Relaxed structures from a DFT study of interstitial H near the interface of nitrided SiO2 on 4H-SiC(11-20)

They can include metastable forms and reference structures, such as a clean host or a free molecule. Learned potentials proposed many of the starting structures, and made any amorphous part.

A periodic cell (C68H5N12O60Si107, charge -1), relaxed in HSE06:
252
Lattice="10.6618 0 0 0 10.0772 0 0.2082 1.0451 27.3764" pbc="T T T"
Si 2.638 0.168 0.61
C 2.718 2.13 0.578
Si 8.013 0.397 0.745
Si 0.944 2.869 0.655
Si 9.951 5.381 0.699
Si 6.183 7.806 0.742
C 6.312 9.682 0.713
Si 6.263 2.853 0.809
Si 4.587 5.292 0.812
Si 0.933 7.831 0.78
N 7.849 2.147 0.927
N 0.866 4.624 0.857
N 6.212 4.602 0.918
N 4.621 7.034 0.944
N 10.003 7.129 0.904
N 1.007 9.597 0.868
C 0.038 2.122 2.142
C 8.935 4.662 2.135
C 3.645 9.682 2.089
Si 0.07 0.235 2.185
Si 5.381 0.263 2.205
Si 3.576 2.724 2.23
Si 8.914 2.772 2.19
C 3.581 4.624 2.237
Si 1.815 5.255 2.206
Si 7.166 5.279 2.215
C 1.86 7.109 2.189
C 7.215 7.165 2.165
Si 8.99 7.789 2.2
C 8.96 9.693 2.162
C 5.351 2.142 2.263
Si 3.617 7.772 2.283
Si 8.071 0.238 3.741
C 2.692 2.082 3.74
Si 0.93 2.732 3.732
Si 9.832 5.287 3.733
Si 6.309 7.785 3.742
H 2.743 8.448 3.73
C 0.892 9.71 3.749
C 6.287 9.684 3.739
Si 2.722 10.192 3.717
C 8.069 2.141 3.762
Si 6.279 2.759 3.774
C 0.935 4.628 3.756
C 6.294 4.644 3.772
Si 4.504 5.259 3.772
C 4.563 7.136 3.782
C 9.852 7.183 3.758
Si 1.027 7.813 3.754
Si 3.593 7.82 5.239
Si 0.052 0.24 5.286
Si 5.4 0.24 5.286
C 0.048 2.132 5.29
C 5.387 2.133 5.297
Si 3.595 2.732 5.269
Si 8.943 2.758 5.294
C 3.605 4.626 5.298
C 8.942 4.647 5.28
Si 1.826 5.26 5.291
Si 7.169 5.28 5.294
C 1.828 7.136 5.322
C 7.188 7.172 5.286
Si 8.963 7.793 5.282
C 3.642 9.714 5.317
C 8.941 9.683 5.29
C 2.713 2.133 6.831
C 8.048 2.133 6.834
Si 0.94 2.751 6.82
Si 6.271 2.76 6.822
C 0.94 4.632 6.833
C 6.275 4.648 6.831
Si 4.495 5.283 6.818
Si 9.834 5.276 6.815
C 4.499 7.174 6.819
C 9.838 7.169 6.83
Si 0.952 7.787 6.822
Si 6.272 7.793 6.807
C 0.95 9.68 6.831
C 6.285 9.683 6.824
Si 2.729 10.319 6.822
Si 8.055 10.313 6.82
C 7.172 7.172 8.347
Si 3.62 7.794 8.348
Si 8.947 7.793 8.348
Si 5.387 10.316 8.344
C 5.379 2.134 8.356
C 10.712 2.125 8.363
Si 3.604 2.758 8.358
Si 8.938 2.753 8.363
C 3.608 4.646 8.362
C 8.939 4.643 8.358
Si 1.833 5.274 8.352
Si 7.165 5.28 8.353
C 1.843 7.168 8.359
C 3.611 9.685 8.37
C 8.948 9.682 8.362
Si 10.724 10.31 8.366
C 2.712 2.131 9.912
C 8.042 2.132 9.907
Si 0.933 2.749 9.894
Si 6.266 2.76 9.88
C 0.94 4.639 9.893
C 6.274 4.648 9.894
Si 4.5 5.28 9.884
Si 9.826 5.271 9.888
C 4.514 7.176 9.9
C 9.844 7.167 9.885
Si 0.961 7.791 9.882
Si 6.288 7.797 9.873
C 0.951 9.68 9.923
C 6.281 9.686 9.879
Si 2.726 10.312 9.903
Si 8.058 10.315 9.89
C 5.382 2.145 11.415
C 10.703 2.125 11.434
Si 8.92 2.743 11.449
Si 3.593 2.762 11.444
C 8.925 4.637 11.438
C 3.621 4.654 11.426
Si 1.836 5.265 11.414
Si 7.153 5.283 11.423
C 1.855 7.171 11.407
C 7.183 7.18 11.405
Si 3.635 7.796 11.435
Si 8.969 7.796 11.41
C 8.944 9.688 11.435
Si 5.401 10.321 11.401
C 3.615 9.693 11.452
Si 10.72 10.305 11.465
Si 9.847 5.282 12.939
C 9.896 7.168 12.942
C 6.299 9.691 12.944
C 2.665 2.142 13.029
C 8.019 2.124 13.029
Si 0.89 2.717 12.993
Si 6.25 2.768 12.962
C 0.931 4.622 12.962
C 6.267 4.659 13.005
Si 4.482 5.287 12.979
C 4.56 7.169 13.005
Si 1.002 7.786 12.954
Si 6.325 7.795 12.955
Si 2.709 10.335 12.99
Si 8.076 10.296 12.995
C 0.954 9.675 13.072
N 5.222 2.141 14.24
N 2.02 7.104 14.221
N 10.574 2.002 14.309
N 3.491 4.624 14.295
N 7.332 7.137 14.254
N 9.015 9.576 14.335
Si 3.643 2.874 14.448
Si 1.883 5.371 14.385
Si 7.246 5.382 14.442
Si 8.942 7.814 14.409
Si 5.348 10.457 14.352
Si 8.994 2.765 14.515
C 9.001 4.669 14.53
Si 3.592 7.821 14.459
C 3.653 9.686 14.467
Si 10.599 10.33 14.549
H 3.145 10.041 15.373
O 6.337 10.123 15.578
O 0.92 5.162 15.706
O 9.645 7.113 15.725
H 8.421 2.277 15.787
O 6.468 4.948 15.794
Si 9.984 5.507 15.891
O 4.168 7.33 15.899
O 3.152 2.53 15.984
O 0.436 9.918 16.08
O 4.157 4.689 17.108
Si 5.736 5.06 17.206
Si 6.378 10.021 17.156
Si 3.337 3.33 17.394
O 9.553 5.079 17.393
Si 4.624 7.601 17.417
O 5.121 9.124 17.615
O 7.748 9.341 17.599
Si 0.528 9.983 17.71
O 6.4 1.417 17.767
O 5.826 6.572 17.754
O 0.417 1.451 18.136
O 1.908 3.585 18.072
O 6.404 4.008 18.226
O 1.937 9.421 18.271
O 4.221 2.519 18.492
O 3.419 7.338 18.459
O 10.06 9.175 18.559
Si 5.826 2.579 18.698
Si 0.952 2.68 19.013
Si 9.877 5.038 18.971
Si 8.513 9.299 19.012
O 0.439 6.046 19.319
Si 2.737 8.503 19.342
O 10.318 3.55 19.417
O 7.892 8.038 19.802
O 8.621 5.511 19.885
O 8.251 10.604 19.943
O 3.933 9.309 20.062
O 6.303 2.351 20.205
O 1.807 2.206 20.293
O 1.787 7.899 20.504
Si 0.657 6.783 20.748
Si 8.433 6.871 20.765
Si 7.194 1.228 20.957
O 9.9 7.405 21.225
O 6.128 10.176 21.441
Si 4.549 9.789 21.471
O 3.726 1.045 21.821
Si 2.344 1.859 21.762
O 1.022 5.71 21.905
O 7.465 6.625 22.02
O 8.041 1.988 22.107
O 1.165 1.002 22.473
O 4.314 8.599 22.531
O 2.671 3.175 22.646
O 9.675 4.123 22.662
O 6.998 4.234 22.939
Si 8.315 3.288 23.046
Si 10.836 5.161 23.179
Si 6.839 5.812 23.292
O 5.305 6.326 23.541
Si 4.934 7.898 23.847
O 10.177 6.372 23.986
O 6.386 8.539 24.073
Si 1.014 10.86 24.071
Si 2.327 3.404 24.214
O 1.21 4.552 24.242
O 10.127 10.742 24.434
O 1.901 9.603 24.506
O 8.561 2.783 24.564
O 7.694 5.995 24.659
O 1.643 2.073 24.815
O 7.558 10.521 25.018
O 3.6 3.758 25.116
Si 9.096 6.667 25.134
O 3.982 8.234 25.116
O 8.874 8.262 25.059
Si 8.884 1.337 25.205
Si 7.42 8.937 25.224
Si 2.828 9.185 25.768
O 9.535 6.125 26.587
O 6.893 8.404 26.639
O 3.37 10.5 26.598
Si 4.042 4.001 26.656
O 9.16 1.332 26.783
H 0.419 3.594 26.792
O 1.854 8.383 26.77
O 5.592 3.478 26.852
O 4.118 5.626 26.87
H 5.971 11.074 27.207

A periodic cell (C68H5N12O60Si107, net moment 1 μB), relaxed in HSE06:
252
Lattice="10.6618 0 0 0 10.0772 0 0.2082 1.0451 27.3764" pbc="T T T"
Si 2.63 0.171 0.603
C 2.719 2.13 0.575
Si 0.946 2.878 0.649
Si 8.013 0.402 0.736
Si 9.949 5.385 0.69
Si 6.201 7.812 0.723
C 6.305 9.686 0.712
Si 6.262 2.85 0.8
Si 4.591 5.28 0.793
Si 0.932 7.842 0.776
N 7.846 2.148 0.927
N 0.869 4.636 0.863
N 6.211 4.6 0.914
N 4.633 7.029 0.916
N 10.011 7.133 0.912
N 1.005 9.603 0.867
C 0.037 2.127 2.141
C 8.933 4.665 2.132
C 3.629 9.667 2.113
Si 0.069 0.239 2.179
Si 5.381 0.264 2.208
Si 3.579 2.739 2.212
Si 8.908 2.775 2.187
C 3.58 4.636 2.23
Si 1.814 5.262 2.209
Si 7.164 5.281 2.21
C 1.87 7.136 2.21
C 7.208 7.168 2.162
Si 3.65 7.747 2.211
Si 8.981 7.795 2.19
C 8.96 9.697 2.162
C 5.344 2.143 2.259
Si 2.717 0.213 3.716
Si 8.069 0.246 3.739
C 2.69 2.118 3.735
Si 0.914 2.748 3.729
Si 9.82 5.281 3.731
Si 6.305 7.796 3.739
H 2.751 8.444 3.729
C 0.916 9.699 3.748
C 6.286 9.688 3.736
C 8.063 2.148 3.759
Si 6.272 2.764 3.771
C 0.932 4.641 3.755
C 6.286 4.656 3.767
Si 4.495 5.265 3.769
C 4.535 7.16 3.773
C 9.828 7.18 3.757
Si 0.957 7.792 3.759
Si 0.053 0.242 5.292
Si 5.4 0.241 5.28
C 0.046 2.134 5.283
C 5.381 2.134 5.293
Si 3.598 2.747 5.28
Si 8.937 2.76 5.295
C 3.603 4.637 5.295
C 8.938 4.65 5.277
Si 1.825 5.265 5.29
Si 7.164 5.282 5.295
C 1.835 7.157 5.304
C 7.178 7.175 5.281
Si 3.622 7.794 5.298
Si 8.95 7.798 5.291
C 3.624 9.698 5.288
C 8.942 9.687 5.283
C 2.712 2.133 6.824
C 8.046 2.135 6.83
Si 0.937 2.755 6.821
Si 6.269 2.76 6.826
C 0.939 4.641 6.827
C 6.274 4.649 6.829
Si 4.497 5.275 6.828
Si 9.83 5.279 6.818
C 4.507 7.17 6.835
C 9.836 7.173 6.824
Si 0.948 7.795 6.827
Si 6.281 7.797 6.815
C 0.946 9.684 6.83
C 6.279 9.685 6.816
Si 2.72 10.319 6.824
Si 8.054 10.318 6.821
C 7.173 7.173 8.345
Si 5.387 10.319 8.348
C 5.378 2.136 8.353
C 10.711 2.13 8.358
Si 3.603 2.758 8.364
Si 8.935 2.756 8.366
C 3.606 4.646 8.361
C 8.938 4.645 8.355
Si 1.83 5.276 8.357
Si 7.165 5.281 8.358
C 1.841 7.171 8.353
Si 3.616 7.797 8.364
Si 8.947 7.796 8.354
C 3.61 9.687 8.361
C 8.945 9.685 8.358
Si 10.72 10.315 8.371
C 2.71 2.133 9.908
C 8.041 2.134 9.904
Si 0.931 2.752 9.898
Si 6.265 2.762 9.885
C 0.938 4.641 9.89
C 6.273 4.65 9.892
Si 4.5 5.28 9.891
Si 9.825 5.273 9.893
C 4.513 7.176 9.9
C 9.842 7.168 9.882
Si 0.957 7.793 9.886
Si 6.288 7.799 9.878
C 0.948 9.682 9.919
C 6.279 9.687 9.875
Si 2.723 10.315 9.905
Si 8.056 10.318 9.894
C 5.38 2.146 11.413
C 10.702 2.127 11.431
Si 3.592 2.763 11.448
C 8.924 4.639 11.436
C 3.619 4.655 11.425
Si 1.834 5.266 11.418
Si 7.152 5.285 11.428
C 1.854 7.173 11.404
C 7.182 7.181 11.403
Si 3.634 7.797 11.441
Si 8.967 7.798 11.414
C 3.613 9.695 11.448
C 8.942 9.69 11.432
Si 5.4 10.323 11.405
Si 8.919 2.744 11.453
Si 10.718 10.307 11.469
Si 9.845 5.283 12.943
C 9.894 7.169 12.939
C 6.297 9.692 12.941
C 2.664 2.143 13.026
C 8.018 2.125 13.027
Si 0.889 2.718 12.996
Si 6.25 2.769 12.965
C 0.93 4.623 12.96
C 6.266 4.66 13.003
Si 4.481 5.288 12.982
C 4.558 7.171 13.003
Si 1 7.788 12.956
Si 6.324 7.796 12.959
Si 2.707 10.336 12.992
Si 8.074 10.298 12.998
C 0.953 9.676 13.068
N 5.22 2.141 14.236
N 2.019 7.104 14.216
N 10.572 2.002 14.305
N 3.489 4.624 14.292
N 7.331 7.137 14.251
N 9.014 9.577 14.331
Si 1.882 5.372 14.388
Si 7.245 5.382 14.447
Si 8.941 7.815 14.412
Si 5.347 10.457 14.356
Si 8.993 2.767 14.518
Si 3.642 2.874 14.452
C 9 4.669 14.529
Si 3.59 7.822 14.462
C 3.651 9.687 14.465
Si 10.599 10.33 14.552
H 3.144 10.042 15.37
O 6.339 10.121 15.575
O 0.918 5.161 15.704
O 9.645 7.113 15.722
H 8.417 2.274 15.787
O 6.465 4.945 15.792
Si 9.982 5.506 15.895
O 4.169 7.326 15.895
O 3.151 2.528 15.982
O 0.437 9.913 16.075
O 4.156 4.684 17.105
Si 5.735 5.056 17.209
Si 6.378 10.018 17.156
Si 3.337 3.326 17.398
O 9.549 5.075 17.392
Si 4.624 7.597 17.416
O 5.119 9.121 17.608
O 7.749 9.336 17.596
Si 0.527 9.979 17.709
O 6.4 1.414 17.764
O 5.827 6.569 17.751
O 0.41 1.448 18.125
O 1.906 3.58 18.071
O 6.405 4.004 18.226
O 1.938 9.42 18.267
O 4.221 2.514 18.493
O 3.417 7.334 18.453
O 10.061 9.168 18.554
Si 5.827 2.575 18.698
Si 0.947 2.673 19.006
Si 9.873 5.032 18.971
Si 8.514 9.294 19.009
O 0.435 6.041 19.317
Si 2.736 8.499 19.337
O 10.315 3.544 19.415
O 7.894 8.033 19.801
O 8.617 5.503 19.886
O 8.253 10.598 19.941
O 3.935 9.3 20.059
O 6.304 2.345 20.206
O 1.8 2.19 20.285
O 1.785 7.896 20.501
Si 0.658 6.779 20.743
Si 8.433 6.866 20.762
Si 7.195 1.221 20.954
O 9.899 7.394 21.23
O 6.13 10.169 21.442
Si 4.552 9.784 21.465
O 3.727 1.038 21.82
Si 2.344 1.847 21.75
O 1.028 5.705 21.901
O 7.464 6.623 22.021
O 8.041 1.979 22.111
O 1.17 0.989 22.474
O 4.311 8.598 22.534
O 2.667 3.166 22.635
O 9.676 4.119 22.659
O 6.998 4.23 22.943
Si 8.316 3.284 23.038
Si 0.179 5.155 23.169
Si 6.841 5.808 23.287
O 5.307 6.322 23.549
Si 4.937 7.895 23.84
O 10.188 6.364 23.988
O 6.388 8.539 24.071
Si 1.018 10.855 24.069
Si 2.325 3.394 24.198
O 1.21 4.542 24.24
O 10.132 10.737 24.442
O 1.896 9.595 24.523
O 8.565 2.784 24.564
O 7.695 5.995 24.659
O 1.652 2.064 24.817
O 7.561 10.521 25.026
O 3.601 3.748 25.105
Si 9.1 6.664 25.121
O 3.994 8.234 25.124
O 8.885 8.261 25.053
Si 8.887 1.339 25.198
Si 7.432 8.935 25.208
Si 2.837 9.18 25.766
Si 4.043 3.993 26.635
O 9.534 6.132 26.587
O 6.914 8.403 26.635
O 3.378 10.494 26.614
O 9.161 1.333 26.784
O 5.592 3.472 26.849
H 0.415 3.61 26.79
O 1.877 8.379 26.792
O 4.116 5.617 26.862
H 5.972 11.078 27.2

A periodic cell (C136H9N24O120Si214, charge +1), relaxed in HSE06:
503
Lattice="10.6618 10.0772 0 -10.6618 10.0772 0 0.2082 1.0451 27.3764" pbc="T T T"
Si 0.947 2.848 0.635
Si -8.024 10.237 0.608
Si 2.644 10.262 0.612
C -7.935 12.199 0.57
C 2.722 12.21 0.58
Si -0.712 5.376 0.691
Si -4.466 7.815 0.72
Si 6.245 7.817 0.711
C -4.358 9.688 0.714
C 6.313 9.691 0.712
Si -2.65 10.482 0.732
Si 8.024 10.485 0.734
Si 0.949 12.966 0.651
Si -0.71 15.468 0.687
N 0.87 4.619 0.839
Si 4.609 5.273 0.778
Si 0.927 7.867 0.817
Si -4.394 12.925 0.796
Si 6.264 12.932 0.796
Si 4.589 15.36 0.794
Si 0.942 17.918 0.782
N -4.451 4.603 0.913
N -6.032 7.033 0.925
N 4.667 7.031 0.889
N -9.652 9.602 0.868
N 1.02 9.597 0.903
N -2.81 12.226 0.927
N 7.849 12.231 0.927
N -4.44 14.676 0.911
N 0.875 14.722 0.867
N -0.643 17.214 0.916
N -0.617 7.128 0.951
C 0.039 2.123 2.139
C -1.727 4.669 2.132
C -7.04 9.656 2.138
C 3.628 9.663 2.131
C 0.039 12.21 2.144
C -1.724 14.745 2.132
Si 0.079 0.232 2.183
Si -1.753 2.773 2.188
C 3.593 4.63 2.217
Si 1.821 5.185 2.177
Si -3.501 5.282 2.209
C -3.457 7.17 2.16
C 7.218 7.17 2.165
Si -7.013 7.75 2.22
Si -1.697 7.805 2.193
Si 3.743 7.779 2.166
C -1.701 9.701 2.166
C 8.966 9.7 2.164
Si -5.284 10.336 2.211
Si 0.061 10.334 2.188
Si 5.393 10.348 2.209
Si -7.074 12.804 2.205
Si 3.582 12.824 2.213
Si -1.753 12.858 2.188
C 3.581 14.717 2.232
Si -3.49 15.359 2.209
Si 1.818 15.351 2.215
C 1.879 17.23 2.231
Si -1.669 17.875 2.194
C 1.942 7.099 2.258
C -5.312 12.217 2.256
C 5.346 12.224 2.257
H 2.27 6.963 3.308
Si 0.916 2.74 3.727
C 0.935 4.645 3.742
Si -0.846 5.272 3.732
Si -4.367 7.798 3.741
Si 6.314 7.8 3.74
C -9.721 9.686 3.749
C -4.375 9.69 3.737
C 6.29 9.691 3.735
Si -7.941 10.292 3.717
Si -2.599 10.33 3.744
Si 2.729 10.3 3.722
Si 8.075 10.326 3.74
C -7.969 12.194 3.73
C 2.691 12.192 3.733
Si 0.917 12.834 3.732
Si -0.838 15.362 3.733
C -4.377 4.662 3.767
Si 4.501 5.267 3.764
C -6.142 7.174 3.775
C -0.863 7.182 3.764
C 4.52 7.18 3.758
C 0.93 9.71 3.755
C -2.599 12.23 3.759
C 8.063 12.229 3.758
Si -4.391 12.842 3.771
Si 6.272 12.846 3.772
C -4.375 14.738 3.764
C 0.935 14.722 3.757
Si 4.494 15.352 3.771
C -0.825 17.261 3.759
Si 0.962 17.87 3.762
Si 0.833 7.874 3.869
Si 0.061 0.238 5.289
C 0.049 2.134 5.277
Si -1.725 2.76 5.296
C 3.601 4.647 5.288
C -1.723 4.652 5.276
Si -3.501 5.282 5.298
Si 1.821 5.264 5.292
C -3.494 7.177 5.284
C 1.83 7.181 5.287
C 7.178 7.178 5.279
Si -7.041 7.797 5.298
Si -1.737 7.807 5.314
Si 3.629 7.811 5.298
C -7.048 9.687 5.268
C -1.721 9.693 5.285
C 3.615 9.691 5.268
C 8.946 9.69 5.281
Si -5.271 10.317 5.279
Si 0.047 10.338 5.312
Si 5.399 10.321 5.278
C -5.283 12.214 5.292
C 0.047 12.219 5.283
C 5.38 12.213 5.292
Si -7.064 12.827 5.278
Si -1.728 12.845 5.298
Si 3.599 12.83 5.283
C -1.724 14.731 5.276
C 3.603 14.717 5.295
Si -3.496 15.362 5.297
Si 1.827 15.352 5.292
C 1.844 17.248 5.293
Si -1.708 17.878 5.292
Si 0.939 2.754 6.819
C 0.938 4.647 6.821
C -4.388 4.65 6.828
Si -0.835 5.28 6.822
Si 4.496 5.277 6.827
C -6.159 7.173 6.831
C -0.827 7.176 6.825
C 4.502 7.175 6.823
Si -4.388 7.801 6.822
Si 0.944 7.803 6.845
Si 6.283 7.801 6.815
C -9.715 9.687 6.828
C -4.387 9.689 6.815
C 0.946 9.69 6.832
C 6.277 9.689 6.813
Si -7.941 10.317 6.817
Si -2.614 10.325 6.828
Si 2.722 10.323 6.822
Si 8.055 10.321 6.821
C -7.947 12.212 6.819
C -2.617 12.218 6.83
C 2.714 12.212 6.822
C 8.046 12.215 6.829
Si -4.395 12.84 6.827
Si 0.94 12.841 6.825
Si 6.269 12.839 6.828
C -4.39 14.729 6.825
C 0.941 14.726 6.825
Si -0.832 15.36 6.82
Si 4.495 15.354 6.83
C -0.824 17.253 6.822
Si 0.952 17.875 6.825
C -3.49 7.176 8.345
C 7.172 7.176 8.342
C 0.05 2.134 8.354
Si -1.726 2.758 8.368
C -1.724 4.648 8.355
C 3.605 4.649 8.356
Si -3.499 5.283 8.362
Si 1.831 5.277 8.36
C 1.842 7.173 8.352
Si -7.048 7.8 8.367
Si -1.718 7.8 8.362
Si 3.617 7.801 8.365
C -7.053 9.69 8.356
C -1.719 9.689 8.358
C 3.61 9.69 8.355
C 8.944 9.688 8.355
Si -5.277 10.322 8.351
Si 0.055 10.322 8.379
Si 5.388 10.322 8.35
C -5.284 12.216 8.352
C 0.05 12.212 8.357
C 5.378 12.215 8.352
Si -7.059 12.836 8.364
Si -1.727 12.838 8.37
Si 3.604 12.838 8.367
C -1.724 14.726 8.354
C 3.606 14.726 8.36
Si -3.498 15.361 8.36
Si 1.83 15.357 8.361
C 1.841 17.251 8.351
Si -1.714 17.876 8.355
Si 0.058 20.394 8.371
Si 0.932 2.753 9.898
C 0.938 4.643 9.888
C -4.389 4.652 9.892
Si -0.838 5.275 9.896
Si 4.5 5.282 9.891
C -6.15 7.179 9.898
C -0.82 7.171 9.883
C 4.513 7.179 9.894
Si -4.375 7.802 9.882
Si 0.956 7.796 9.89
Si 6.289 7.802 9.879
C -9.714 9.685 9.917
C -4.383 9.69 9.875
C 0.948 9.685 9.919
C 6.279 9.69 9.874
Si -7.939 10.317 9.905
Si -2.608 10.321 9.899
Si 2.723 10.318 9.906
Si 8.056 10.32 9.895
C -7.951 12.213 9.905
C -2.621 12.214 9.904
C 2.711 12.213 9.908
C 8.042 12.213 9.903
Si -4.397 12.841 9.887
Si 0.932 12.833 9.901
Si 6.266 12.841 9.887
C -4.389 14.73 9.89
C 0.938 14.721 9.89
Si -0.838 15.353 9.896
Si 4.499 15.359 9.894
C -0.82 17.248 9.881
Si 0.957 17.873 9.886
C 0.04 2.128 11.429
C -1.739 4.64 11.435
C 3.619 4.657 11.422
Si -3.511 5.286 11.431
Si 1.834 5.267 11.42
C -3.481 7.182 11.404
C 1.854 7.174 11.402
C 7.181 7.183 11.402
Si -7.029 7.799 11.443
Si -1.695 7.8 11.418
Si 3.634 7.799 11.441
C -7.049 9.696 11.445
C -1.72 9.692 11.432
C 3.614 9.696 11.445
C 8.942 9.692 11.431
Si -5.263 10.324 11.408
Si 5.4 10.325 11.407
C -5.281 12.225 11.412
C 0.041 12.206 11.431
C 5.38 12.225 11.413
Si -7.07 12.842 11.449
C -1.738 14.718 11.435
C 3.619 14.734 11.425
Si 1.834 15.345 11.421
Si -3.51 15.364 11.429
C 1.853 17.252 11.402
Si -1.695 17.877 11.415
Si -1.743 2.746 11.455
Si 0.056 10.309 11.473
Si -1.743 12.824 11.456
Si 3.592 12.842 11.452
Si 0.056 20.386 11.47
Si -0.817 5.284 12.945
C -0.768 7.17 12.94
C -4.365 9.693 12.942
C 6.297 9.693 12.941
Si -0.817 15.361 12.945
C -0.768 17.248 12.939
Si 0.889 2.719 12.996
C 0.93 4.624 12.959
Si 4.481 5.29 12.983
C -6.104 7.172 13.003
C 4.558 7.172 12.999
Si -4.339 7.797 12.962
Si 1 7.789 12.957
Si 6.324 7.797 12.959
Si -7.955 10.338 12.992
Si -2.588 10.299 13.001
Si 2.708 10.338 12.993
Si 8.074 10.299 12.999
C -7.997 12.222 13.024
C -2.643 12.204 13.027
C 2.665 12.222 13.027
C 8.018 12.204 13.027
Si -4.412 12.848 12.966
Si 0.889 12.797 12.998
Si 6.249 12.848 12.968
C -4.396 14.738 13.002
C 0.93 14.701 12.961
C 6.266 14.738 13.004
Si 4.481 15.367 12.986
Si 0.999 17.866 12.957
C 0.953 9.677 13.067
C 0.953 19.755 13.066
N 2.02 7.104 14.213
N -5.441 12.218 14.235
N 5.22 12.218 14.237
N -3.331 17.215 14.249
N 2.019 17.182 14.215
N -0.089 2.002 14.303
N 3.489 4.625 14.289
N -3.331 7.137 14.252
N -1.647 9.577 14.331
N 9.015 9.577 14.33
N -0.09 12.079 14.305
N 3.489 14.702 14.293
Si 1.883 5.372 14.388
Si -1.722 7.816 14.415
Si -5.315 10.457 14.359
Si 5.348 10.457 14.358
Si 1.882 15.45 14.391
Si -3.417 15.46 14.448
Si -1.722 17.893 14.414
Si -1.668 2.767 14.519
C -1.662 4.67 14.53
Si -3.418 5.382 14.45
Si -7.072 7.823 14.465
Si 3.591 7.822 14.461
C -7.011 9.688 14.464
C 3.652 9.687 14.464
Si -1.668 12.845 14.52
Si -7.019 12.952 14.453
Si 3.642 12.952 14.458
C -1.662 14.747 14.529
Si -0.062 10.33 14.556
Si -0.062 20.407 14.553
H -7.52 10.043 15.369
H 3.143 10.041 15.369
O -4.322 10.118 15.575
O 6.342 10.119 15.575
O 0.919 5.162 15.702
O -1.015 7.113 15.722
O 0.918 15.238 15.706
O -1.017 17.19 15.722
O -4.201 4.94 15.791
H -2.246 12.351 15.787
H 8.418 12.35 15.787
O -4.198 15.02 15.791
Si -0.678 5.506 15.897
O -6.492 7.325 15.894
O 4.173 7.322 15.889
Si -0.68 15.583 15.898
O -7.512 12.604 15.98
O 3.148 12.605 15.986
O 0.442 9.906 16.074
O 0.441 19.986 16.072
O 4.156 4.681 17.103
O 4.155 14.754 17.111
Si -4.282 10.015 17.157
Si 6.378 10.013 17.157
Si -4.927 15.13 17.21
Si 5.734 15.127 17.211
O -1.111 5.074 17.393
Si -6.036 7.593 17.418
Si 4.624 7.594 17.413
Si -7.325 13.401 17.398
Si 3.337 13.396 17.407
O -1.115 15.15 17.393
O -5.54 9.117 17.61
O 5.115 9.119 17.603
O -2.909 9.335 17.596
O 7.746 9.326 17.599
O -4.833 6.564 17.749
O 5.826 6.567 17.75
Si 0.531 9.974 17.709
Si 0.53 20.049 17.707
O -4.261 11.489 17.764
O 6.404 11.486 17.765
O 0.413 1.44 18.122
O 1.905 3.576 18.069
O 0.406 11.52 18.119
O 1.91 13.644 18.091
O -4.257 14.078 18.226
O 6.407 14.075 18.227
O -8.724 9.409 18.269
O 1.943 9.424 18.273
O 3.412 7.329 18.444
O -6.441 12.588 18.492
O 4.224 12.582 18.498
O 3.419 17.403 18.453
O -0.6 19.237 18.549
O -0.597 9.161 18.554
Si -4.835 12.648 18.697
Si 5.831 12.645 18.7
Si 0.946 2.667 19.003
Si -0.788 5.025 18.973
Si -2.144 9.291 19.009
Si 8.517 9.288 19.008
Si 0.938 12.737 19.014
Si -0.794 15.1 18.973
O 0.438 6.031 19.321
Si -7.928 8.487 19.339
Si 2.74 8.492 19.336
O 0.434 16.102 19.322
O -0.349 3.536 19.413
O -0.356 13.61 19.415
O -2.763 8.029 19.8
O -2.76 18.107 19.807
O -2.044 5.497 19.888
O -2.404 10.594 19.944
O 8.263 10.595 19.941
O -2.049 15.573 19.889
O -6.731 9.291 20.062
O 3.948 9.276 20.065
O -4.358 12.416 20.206
O 6.309 12.414 20.208
O 1.765 12.236 20.305
O -8.863 12.26 20.283
O 1.787 7.892 20.5
O 1.787 17.956 20.503
Si 0.661 6.774 20.744
Si 0.661 16.838 20.748
Si -2.226 6.861 20.76
Si -2.226 16.936 20.765
Si -3.468 11.291 20.952
Si 7.205 11.292 20.953
O -0.76 7.385 21.235
O -0.758 17.452 21.241
O -4.531 10.158 21.439
O 6.145 10.156 21.445
Si -6.11 9.778 21.463
Si 4.565 9.779 21.462
Si -8.312 11.919 21.744
O -6.927 11.115 21.818
O 3.751 11.122 21.795
Si 2.347 11.893 21.755
O 1.038 5.707 21.908
O 1.034 15.761 21.906
O -3.195 6.621 22.022
O -3.2 16.7 22.024
O -2.633 12.048 22.12
O 8.047 12.053 22.113
O -6.354 8.599 22.541
O 1.219 10.993 22.506
O -9.48 11.059 22.478
O 4.304 8.617 22.557
O -7.994 13.242 22.628
O 2.653 13.215 22.642
O -0.984 4.126 22.66
O -0.997 14.185 22.656
O -3.674 14.307 22.949
O 7.001 14.304 22.949
Si -2.34 3.283 23.036
Si -2.359 13.357 23.039
Si 0.185 5.155 23.171
Si 0.177 15.209 23.167
Si -3.819 5.805 23.285
Si -3.823 15.886 23.289
O -5.351 6.32 23.553
O 5.306 6.33 23.559
Si -5.722 7.893 23.839
Si 4.939 7.902 23.849
O -0.461 6.365 24
O -0.464 16.421 23.991
O -4.271 8.539 24.071
O 6.387 8.548 24.084
Si 1.02 10.823 24.097
Si -9.629 10.851 24.07
Si 2.331 3.391 24.19
O 1.212 4.534 24.244
Si 2.318 13.445 24.203
O 1.188 14.576 24.247
O -0.539 10.751 24.435
O -8.757 9.589 24.535
O 10.148 10.739 24.451
O 1.829 9.543 24.632
O -2.112 12.867 24.572
O 8.578 12.866 24.564
O -2.963 5.998 24.659
O -2.967 16.075 24.662
O -8.99 12.136 24.82
O 1.676 12.104 24.837
O -3.108 10.524 25.042
O 7.578 10.524 25.027
O -1.757 18.336 25.026
Si -1.562 6.67 25.115
O -6.657 8.227 25.133
O 3.998 8.235 25.145
O -1.774 8.268 25.058
O -7.054 13.827 25.097
O 3.592 13.821 25.108
Si -1.556 16.736 25.112
Si -3.232 8.936 25.208
Si 7.456 8.937 25.195
Si -1.782 11.423 25.197
Si 8.902 11.423 25.196
Si -7.814 9.172 25.772
Si 2.853 9.165 25.815
O -1.131 6.153 26.593
O -3.746 8.4 26.638
O 6.964 8.403 26.634
O -7.269 10.483 26.627
O 3.39 10.499 26.635
Si -6.612 14.065 26.624
Si 4.045 14.073 26.63
O -1.127 16.216 26.588
H 0.414 3.585 26.778
O -1.495 11.408 26.786
O 9.171 11.419 26.785
O -5.063 13.549 26.847
O 5.592 13.55 26.849
H 0.418 13.694 26.793
O 1.891 18.448 26.805
O 4.122 5.615 26.856
O 1.97 8.357 26.924
O 4.115 15.695 26.865
H -4.689 11.079 27.2
H 5.985 11.079 27.195
